Relaxed structures from a DFT study of CHC adsorbed on Al/Sc-terminated Al3Sc(111)

They can include metastable forms and reference structures, such as a clean host or a free molecule. Learned potentials proposed many of the starting structures, and made any amorphous part.

A slab (Al48C2HSc16), relaxed in rev-vdW-DF2 with the first 32 atoms held:
67
Lattice="11.5808 0 0 -5.7904 10.0292 0 0 0 22.5" pbc="T T F"
Sc 0 0 6
Al 2.895 0 6
Sc 5.79 0 6
Al 8.686 0 6
Al -1.448 2.507 6
Al 1.448 2.507 6
Al 4.343 2.507 6
Al 7.238 2.507 6
Sc -2.895 5.015 6
Al 0 5.015 6
Sc 2.895 5.015 6
Al 5.79 5.015 6
Al -4.343 7.522 6
Al -1.448 7.522 6
Al 1.448 7.522 6
Al 4.343 7.522 6
Al 1.448 0.836 8.364
Al 4.343 0.836 8.364
Al 7.238 0.836 8.364
Al 10.133 0.836 8.364
Sc 0 3.343 8.364
Al 2.895 3.343 8.364
Sc 5.79 3.343 8.364
Al 8.686 3.343 8.364
Al -1.448 5.85 8.364
Al 1.448 5.85 8.364
Al 4.343 5.85 8.364
Al 7.238 5.85 8.364
Sc -2.895 8.358 8.364
Al 0 8.358 8.364
Sc 2.895 8.358 8.364
Al 5.79 8.358 8.364
Sc 2.891 1.688 10.695
Sc 8.684 1.687 10.697
Al -2.925 6.683 10.709
Al 2.908 6.676 10.71
Sc 5.783 6.687 10.742
Al -0.006 1.718 10.776
Al 5.786 1.687 10.798
Al -1.437 4.159 10.751
Al 1.432 4.16 10.751
Al 4.374 4.157 10.762
Al 7.2 4.159 10.768
Al -4.309 9.18 10.781
Al -1.462 9.218 10.757
Al 1.45 9.21 10.762
Al 4.299 9.181 10.784
Sc -0.01 6.681 10.921
Sc -0.003 0.011 13.048
Sc -2.881 5.037 13.041
Sc 2.893 5.022 13.036
Al -1.751 7.744 13.068
Al 1.718 7.722 13.088
Al 0.003 4.654 13.221
Sc -0.009 9.964 13.18
Al 2.821 0.112 13.254
Al 8.737 0.103 13.251
Al 1.488 2.48 13.263
Al 4.367 2.538 13.267
Al 7.206 2.537 13.274
Al 10.094 2.483 13.266
Al 5.786 4.983 13.258
C -0.029 6.6 13.339
Al 4.377 7.522 13.3
Al 7.189 7.534 13.311
C -0.023 7.845 14.177
H -0.031 7.742 15.278

A slab (Al48C2HSc16), relaxed in rev-vdW-DF2 with the first 32 atoms held:
67
Lattice="11.5808 0 0 -5.7904 10.0292 0 0 0 22.5" pbc="T T F"
Sc 0 0 6
Al 2.895 0 6
Sc 5.79 0 6
Al 8.686 0 6
Al -1.448 2.507 6
Al 1.448 2.507 6
Al 4.343 2.507 6
Al 7.238 2.507 6
Sc -2.895 5.015 6
Al 0 5.015 6
Sc 2.895 5.015 6
Al 5.79 5.015 6
Al -4.343 7.522 6
Al -1.448 7.522 6
Al 1.448 7.522 6
Al 4.343 7.522 6
Al 1.448 0.836 8.364
Al 4.343 0.836 8.364
Al 7.238 0.836 8.364
Al 10.133 0.836 8.364
Sc 0 3.343 8.364
Al 2.895 3.343 8.364
Sc 5.79 3.343 8.364
Al 8.686 3.343 8.364
Al -1.448 5.85 8.364
Al 1.448 5.85 8.364
Al 4.343 5.85 8.364
Al 7.238 5.85 8.364
Sc -2.895 8.358 8.364
Al 0 8.358 8.364
Sc 2.895 8.358 8.364
Al 5.79 8.358 8.364
Sc 2.883 1.658 10.717
Al 1.42 4.163 10.74
Al 7.222 4.169 10.736
Al 4.331 9.22 10.71
Al -0.005 1.731 10.758
Al 5.775 1.7 10.771
Sc 8.673 1.68 10.759
Al -1.427 4.172 10.759
Al 4.366 4.153 10.772
Al -2.903 6.708 10.765
Sc 0.006 6.684 10.75
Al 2.902 6.749 10.78
Sc 5.783 6.676 10.763
Al -4.328 9.172 10.753
Al -1.477 9.162 10.777
Al 1.472 9.187 10.755
Sc 0.008 0.043 13.02
Sc 2.869 5.028 13.025
Sc 8.654 5.014 13.042
Sc 0.01 10.004 13.054
Al 1.412 2.514 13.246
Al 4.351 2.485 13.192
Al -0.05 4.975 13.24
Al -4.315 7.566 13.223
Al 4.407 7.666 13.15
Al 2.888 10.003 13.247
Al -1.432 2.538 13.267
Al 7.188 2.524 13.282
Al -1.476 7.514 13.295
Al 1.477 7.505 13.309
Al -2.9 10.01 13.273
Al 5.779 4.982 13.461
C 4.396 5.922 14.464
C 3.265 6.618 14.696
H 2.989 7.157 15.612
